Relaxed surfaces of SmFe4Co (P-6m2)

Miller indices refer to the conventional cell with roughly a = 5.0 Å, c = 4.0 Å. A slab's termination, or an adsorbate's site, needn't be the most stable one. Unless it was free, the lattice is the bulk crystal's, which may come from another functional.

A (10-10) slab (2 Co, 8 Fe and 2 Sm atoms, net moment 24.3 μB), relaxed in r2SCAN with the first 6 atoms held:
12
Lattice="3.9438 0 0 0 5.1324 0 0 0 22.868" pbc="T T F"
Fe 0 2.566 6.513
Fe 1.972 1.31 7.301
Fe 1.972 3.822 7.301
Co 0 0 7.882
Fe 1.972 0 9.443
Sm 0 2.566 9.443
Fe 0 0 10.961
Fe 1.972 1.252 11.716
Fe 1.972 3.881 11.716
Co 0 2.566 12.361
Fe 1.972 2.566 13.732
Sm 0 0 13.871

A (10-10) slab (2 Co, 8 Fe and 2 Sm atoms, net moment 24.3 μB), relaxed in r2SCAN with the first 6 atoms held:
12
Lattice="3.9438 0 0 0 5.1324 0 0 0 22.868" pbc="T T F"
Sm 0 0 6.542
Fe 1.972 2.566 6.655
Co 0 2.566 8.024
Fe 1.972 1.284 8.702
Fe 1.972 3.849 8.702
Fe 0 0 9.443
Fe 1.972 0 10.952
Sm 0 2.566 10.969
Co 0 0 12.518
Fe 1.972 1.311 13.096
Fe 1.972 3.821 13.096
Fe 0 2.566 13.893

A (10-10) slab (3 Co, 12 Fe and 3 Sm atoms, net moment 35.7 μB), relaxed in r2SCAN with the first 6 atoms held:
18
Lattice="3.9438 0 0 0 5.1324 0 0 0 27.3128" pbc="T T F"
Fe 0 0 12.175
Fe 1.972 1.284 12.916
Fe 1.972 3.849 12.916
Co 0 2.566 13.656
Sm 0 0 15.138
Fe 1.972 2.566 15.137
Fe 0 2.566 7.745
Fe 1.972 1.311 8.534
Fe 1.972 3.821 8.534
Co 0 0 9.118
Fe 1.972 0 10.675
Sm 0 2.566 10.674
Fe 0 2.566 16.627
Fe 1.972 1.312 17.391
Fe 1.972 3.821 17.391
Co 0 0 18.041
Fe 1.972 0 19.407
Sm 0 2.566 19.536

A (10-10) slab (3 Co, 12 Fe and 3 Sm atoms, net moment 35.9 μB), relaxed in r2SCAN with the first 6 atoms held:
18
Lattice="3.9438 0 0 0 5.1324 0 0 0 27.3134" pbc="T T F"
Fe 1.972 0 12.175
Sm 0 2.566 12.175
Fe 0 0 13.657
Fe 1.972 1.284 14.398
Fe 1.972 3.849 14.398
Co 0 2.566 15.139
Sm 0 0 7.808
Fe 1.972 2.566 7.876
Fe 0 2.566 9.275
Fe 1.972 1.256 9.942
Fe 1.972 3.877 9.942
Co 0 0 10.681
Sm 0 0 16.644
Fe 1.972 2.566 16.636
Fe 0 2.566 18.157
Fe 1.972 1.265 18.79
Fe 1.972 3.867 18.79
Co 0 0 19.428

A (11-20) slab (5 Co, 20 Fe and 5 Sm atoms, net moment 58.7 μB), relaxed in r2SCAN:
30
Lattice="3.9438 0 0 0 8.8896 0 0 0 28.2921" pbc="T T F"
Fe 1.972 6.606 7.874
Sm 0 0.014 8.962
Fe 1.972 4.427 9.065
Fe 0 5.899 9.081
Co 0 3.031 9.257
Fe 1.972 2.219 10.336
Fe 1.972 6.694 10.293
Fe 0 1.449 11.576
Sm 0 4.439 11.612
Co 0 7.435 11.56
Fe 1.972 8.888 11.555
Fe 1.972 2.206 12.878
Fe 1.972 6.687 12.854
Co 0 2.959 14.146
Fe 1.972 4.455 14.146
Fe 0 5.946 14.146
Sm 0 8.889 14.146
Fe 1.972 2.206 15.414
Fe 1.972 6.687 15.438
Fe 0 1.449 16.716
Sm 0 4.439 16.68
Co 0 7.435 16.732
Fe 1.972 8.888 16.737
Fe 1.972 2.219 17.956
Fe 1.972 6.694 17.999
Co 0 3.031 19.035
Fe 1.972 4.427 19.227
Fe 0 5.899 19.211
Sm 0 0.014 19.33
Fe 1.972 6.606 20.418

A (11-21) slab (10 Co, 40 Fe and 10 Sm atoms, net moment 118.9 μB), relaxed in r2SCAN:
60
Lattice="8.8896 0 0 0 9.4104 0 0 0 26.2146" pbc="T T F"
Fe 8.843 9.164 7.86
Fe 6.705 0.505 8.85
Sm 8.883 2.723 8.78
Sm 4.441 7.444 8.772
Fe 2.165 0.481 8.86
Fe 5.873 2.858 8.853
Fe 2.205 5.177 8.925
Fe 6.731 5.209 8.922
Fe 1.45 7.575 8.895
Co 3.06 2.853 8.995
Co 7.497 7.593 8.987
Fe 4.452 1.171 9.883
Fe 0.014 5.873 9.898
Fe 2.204 1.866 10.93
Fe 6.663 1.866 10.925
Co 7.429 4.194 10.941
Co 2.982 8.907 10.91
Fe 5.906 8.901 10.931
Fe 1.446 4.197 10.973
Sm 4.445 4.218 10.998
Fe 2.245 6.553 10.954
Fe 6.651 6.567 10.963
Sm 0 8.934 10.996
Fe 8.875 2.538 12.019
Fe 4.44 7.244 12.021
Fe 1.487 0.896 13.1
Sm 4.437 0.896 13.087
Co 7.385 0.902 13.099
Fe 2.209 3.247 13.122
Fe 6.654 3.244 13.093
Co 2.94 5.59 13.115
Fe 5.932 5.595 13.115
Sm 8.882 5.595 13.128
Fe 2.217 7.942 13.101
Fe 6.662 7.96 13.114
Fe 4.43 3.953 14.195
Fe 8.885 8.658 14.194
Sm 0 2.274 15.217
Fe 5.891 2.295 15.242
Sm 4.445 6.968 15.219
Co 2.984 2.297 15.274
Fe 2.218 4.625 15.29
Fe 6.649 4.626 15.285
Fe 1.462 7.001 15.284
Co 7.427 6.995 15.305
Fe 2.206 9.335 15.251
Fe 6.69 9.349 15.261
Fe 4.459 0.619 16.317
Fe 0.008 5.321 16.332
Co 7.505 3.639 17.22
Co 3.052 8.309 17.227
Fe 2.286 1.283 17.292
Fe 6.65 1.315 17.29
Fe 5.895 8.327 17.32
Fe 1.428 3.634 17.362
Sm 4.438 3.768 17.434
Fe 2.26 5.987 17.365
Fe 6.61 6.01 17.355
Sm 8.886 8.458 17.443
Fe 4.399 6.737 18.355

A (10-11) slab (4 Co, 16 Fe and 4 Sm atoms, net moment 47.4 μB), relaxed in r2SCAN with the first 8 atoms held:
24
Lattice="5.1324 0 0 2.5662 5.9422 0 0 0 26.2768" pbc="T T F"
Fe 2.566 3.927 11.171
Co 5.132 0.401 11.663
Fe 1.283 2.264 12.647
Fe 3.85 2.264 12.647
Sm 5.132 5.235 12.647
Fe 2.566 4.127 13.63
Fe 5.132 0.602 14.121
Co 5.132 3.018 14.613
Fe 5.132 4.79 7.818
Fe 2.566 1.271 8.324
Co 2.566 3.79 8.783
Sm 5.132 2.618 9.745
Fe 3.846 5.588 9.666
Fe 6.418 5.588 9.666
Fe 2.566 1.49 10.7
Sm 2.566 1.933 15.573
Fe 3.839 4.874 15.608
Fe 6.426 4.874 15.608
Fe 5.132 0.83 16.594
Fe 5.132 3.257 17.116
Co 5.132 5.726 17.418
Fe 1.314 1.594 18.446
Fe 3.818 1.594 18.446
Sm 2.566 4.446 18.464

A (21-30) slab (7 Co, 28 Fe and 7 Sm atoms, net moment 83.6 μB), relaxed in r2SCAN with the first 15 atoms held:
42
Lattice="3.9438 0 0 0 13.579 0 0 0 26.6603" pbc="T T F"
Fe 1.972 5.334 11.37
Fe 1.972 12.124 11.369
Co 0 3.88 11.65
Sm 0 0.97 12.21
Fe 1.972 7.76 12.21
Fe 0 11.639 12.77
Fe 1.972 3.395 13.049
Fe 1.972 10.184 13.05
Co 0 8.729 13.33
Sm 0 5.82 13.89
Fe 1.972 12.61 13.89
Fe 0 2.91 14.45
Fe 1.972 1.454 14.73
Fe 1.972 8.245 14.729
Co 0 0 15.01
Fe 0 10.686 7.757
Fe 1.972 9.245 8.115
Fe 1.972 2.382 8.161
Co 0 7.904 8.523
Sm 0 4.848 8.817
Fe 1.972 11.572 8.936
Fe 0 1.915 9.466
Fe 1.972 0.466 9.721
Fe 1.972 7.263 9.736
Co 0 12.647 9.866
Fe 1.972 2.944 10.512
Sm 0 9.722 10.553
Fe 0 6.759 11.099
Sm 0 10.646 15.542
Fe 1.972 3.839 15.582
Fe 0 7.732 16.109
Fe 1.972 6.324 16.402
Fe 1.972 13.1 16.411
Co 0 4.877 16.66
Fe 1.972 8.707 17.223
Sm 0 1.924 17.311
Fe 0 12.523 17.747
Fe 1.972 4.441 17.967
Co 0 9.696 18.149
Fe 1.972 11.099 18.066
Sm 0 6.842 18.786
Fe 1.972 13.44 18.823

A (20-21) slab (6 Co, 24 Fe and 6 Sm atoms, net moment 71.2 μB), relaxed in r2SCAN with the first 14 atoms held:
36
Lattice="5.1324 0 0 2.5662 9.0537 0 0 0 26.4315" pbc="T T F"
Fe 2.566 2.708 10.957
Sm 5.132 6.872 11.602
Co 5.132 1.981 12.248
Fe 1.283 4.062 12.571
Fe 3.85 4.062 12.571
Fe 2.566 8.59 12.57
Fe 2.566 6.144 12.893
Sm 2.566 1.254 13.538
Co 5.132 5.417 14.184
Fe 5.132 2.972 14.506
Fe 3.85 7.498 14.507
Fe 6.415 7.498 14.507
Fe 5.132 0.526 14.829
Sm 2.566 4.69 15.475
Sm 5.132 0.015 7.825
Co 2.567 4.142 8.564
Fe 3.848 6.232 8.73
Fe 6.417 6.231 8.73
Fe 2.565 1.669 8.779
Fe 5.133 8.279 9.074
Sm 5.132 3.469 9.641
Co 2.565 7.591 10.272
Fe 1.268 0.624 10.617
Fe 3.865 0.624 10.617
Fe 2.566 5.131 10.637
Co 5.132 8.858 16.118
Fe 1.276 1.895 16.424
Fe 3.856 1.895 16.425
Fe 5.132 6.41 16.448
Fe 5.132 3.957 16.824
Sm 2.566 8.11 17.414
Co 2.566 3.339 17.864
Fe 2.566 0.841 18.229
Fe 3.828 5.377 18.314
Fe 6.436 5.377 18.314
Fe 5.131 7.465 18.605

A (30-31) slab (8 Co, 32 Fe and 8 Sm atoms, net moment 95.6 μB), relaxed in r2SCAN with the first 18 atoms held:
48
Lattice="5.1324 0 0 2.5662 12.6387 0 0 0 25.8615" pbc="T T F"
Fe 5.132 3.975 11.197
Fe 5.132 1.608 11.891
Sm 2.566 5.821 11.891
Co 5.132 10.033 11.891
Fe 3.85 12.14 11.891
Fe 6.415 12.14 11.891
Fe 5.132 7.667 12.584
Co 2.566 1.087 13.278
Fe 1.284 3.193 13.278
Fe 3.849 3.193 13.278
Fe 5.132 5.3 13.278
Sm 2.566 9.512 13.278
Fe 5.132 11.359 13.971
Sm 5.132 0.566 14.665
Co 2.566 4.778 14.665
Fe 3.849 6.885 14.665
Fe 6.416 6.885 14.665
Fe 5.132 8.991 14.665
Fe 1.309 1.047 7.797
Fe 3.822 1.047 7.797
Fe 2.566 3.161 7.768
Sm 5.133 7.351 7.815
Co 2.566 11.595 7.981
Fe 2.566 9.188 8.502
Co 5.132 2.663 9
Fe 2.567 6.823 9.145
Sm 5.132 11.103 9.104
Fe 1.284 4.738 9.167
Fe 3.849 4.738 9.166
Fe 5.132 0.295 9.833
Sm 2.566 2.157 10.509
Co 5.133 6.327 10.469
Fe 3.862 8.433 10.484
Fe 6.403 8.433 10.485
Fe 2.566 10.541 10.521
Fe 2.567 2.427 15.376
Co 2.566 8.497 16.016
Fe 2.567 0.063 16.105
Sm 5.133 4.235 16.051
Fe 3.875 10.587 16.057
Fe 6.39 10.587 16.057
Fe 2.566 6.16 16.629
Co 2.567 12.225 17.238
Fe 1.266 1.683 17.381
Fe 3.868 1.683 17.38
Fe 2.568 3.816 17.353
Sm 5.132 7.907 17.377
Fe 2.567 9.774 17.918

A (21-31) slab (7 Co, 28 Fe and 7 Sm atoms, net moment 83.7 μB), relaxed in r2SCAN with the first 14 atoms held:
42
Lattice="6.4726 0 0 2.7711 8.9931 0 0 0 25.7645" pbc="T T F"
Fe 6.841 3.346 11.337
Fe 4.621 2.3 11.595
Co 2.403 1.254 11.852
Fe 2.587 3.659 12.367
Fe 3.973 8.156 12.367
Sm 7.209 8.156 12.367
Fe 2.771 6.064 12.883
Fe 7.024 5.018 13.141
Co 4.806 3.973 13.398
Fe 3.604 1.881 13.912
Sm 6.841 1.881 13.913
Fe 4.99 6.377 13.913
Fe 5.174 8.783 14.428
Fe 2.955 7.737 14.686
Fe 4.643 4.469 7.841
Sm 2.769 8.986 7.81
Fe 5.952 8.933 7.894
Fe 4.767 6.823 8.367
Fe 2.57 5.805 8.554
Co 6.706 4.861 8.919
Sm 2.454 2.758 9.224
Fe 5.605 2.702 9.306
Fe 7.018 7.199 9.266
Fe 4.459 0.589 9.841
Fe 4.963 8.582 10.044
Co 2.758 7.514 10.288
Fe 6.682 0.948 10.787
Fe 8.033 5.419 10.82
Sm 4.778 5.412 10.862
Co 7.198 6.7 14.952
Fe 4.603 0.109 15.441
Sm 2.802 4.595 15.453
Fe 5.998 4.62 15.462
Fe 4.834 2.45 16.053
Fe 2.569 1.476 16.182
Co 0.343 0.48 16.331
Fe 7.077 2.859 16.927
Fe 8.38 7.375 16.887
Sm 5.126 7.313 17.037
Fe 7.272 5.239 17.42
Fe 5.067 4.196 17.677
Co 2.78 3.188 17.81

A (21-32) slab (9 Co, 36 Fe and 9 Sm atoms, net moment 107.1 μB), relaxed in r2SCAN with the first 18 atoms held:
54
Lattice="6.4726 0 0 1.6667 10.8693 0 0 0 26.5433" pbc="T T F"
Fe 5.736 10.245 11.566
Fe 1.85 0.432 11.779
Fe 5.921 5.867 11.78
Co 6.105 1.487 11.993
Sm 1.667 3.599 12.419
Fe 4.903 3.598 12.419
Fe 3.702 5.71 12.845
Fe 3.886 1.332 13.058
Fe 1.482 6.766 13.058
Co 5.736 7.822 13.271
Fe 4.535 9.933 13.698
Sm 7.771 9.933 13.698
Fe 1.667 1.175 14.124
Fe 5.92 2.231 14.337
Fe 3.518 7.666 14.337
Co 3.702 3.287 14.55
Fe 2.5 5.398 14.977
Sm 5.736 5.398 14.977
Fe 1.988 1.813 7.915
Fe 6.328 3.113 8.046
Fe 3.918 8.629 8.064
Co 4.066 4.098 8.342
Sm 6.075 6.418 8.557
Fe 2.941 6.348 8.657
Fe 1.734 8.446 9.063
Fe 1.883 3.996 9.17
Fe 5.903 9.466 9.244
Co 3.637 10.523 9.427
Fe 0.805 1.792 9.906
Sm 4.057 1.788 9.92
Fe 6.125 3.952 10.265
Fe 3.904 4.975 10.487
Fe 7.96 10.381 10.53
Co 1.649 6.016 10.667
Sm 3.71 8.135 11.147
Fe 6.934 8.125 11.12
Fe 1.313 7.505 15.427
Fe 1.494 3.123 15.62
Fe 5.519 8.546 15.647
Co 3.31 9.586 15.862
Sm 3.681 0.868 16.238
Fe 0.469 0.896 16.273
Fe 5.711 3.015 16.651
Fe 3.486 4.072 16.937
Fe 7.534 9.453 16.893
Co 1.209 5.078 16.977
Fe 6.502 7.195 17.504
Sm 3.323 7.097 17.612
Fe 5.334 9.346 17.939
Fe 5.567 4.952 18.121
Fe 3.071 10.363 18.067
Co 5.65 0.602 18.175
Sm 1.391 2.7 18.658
Fe 4.679 2.716 18.704
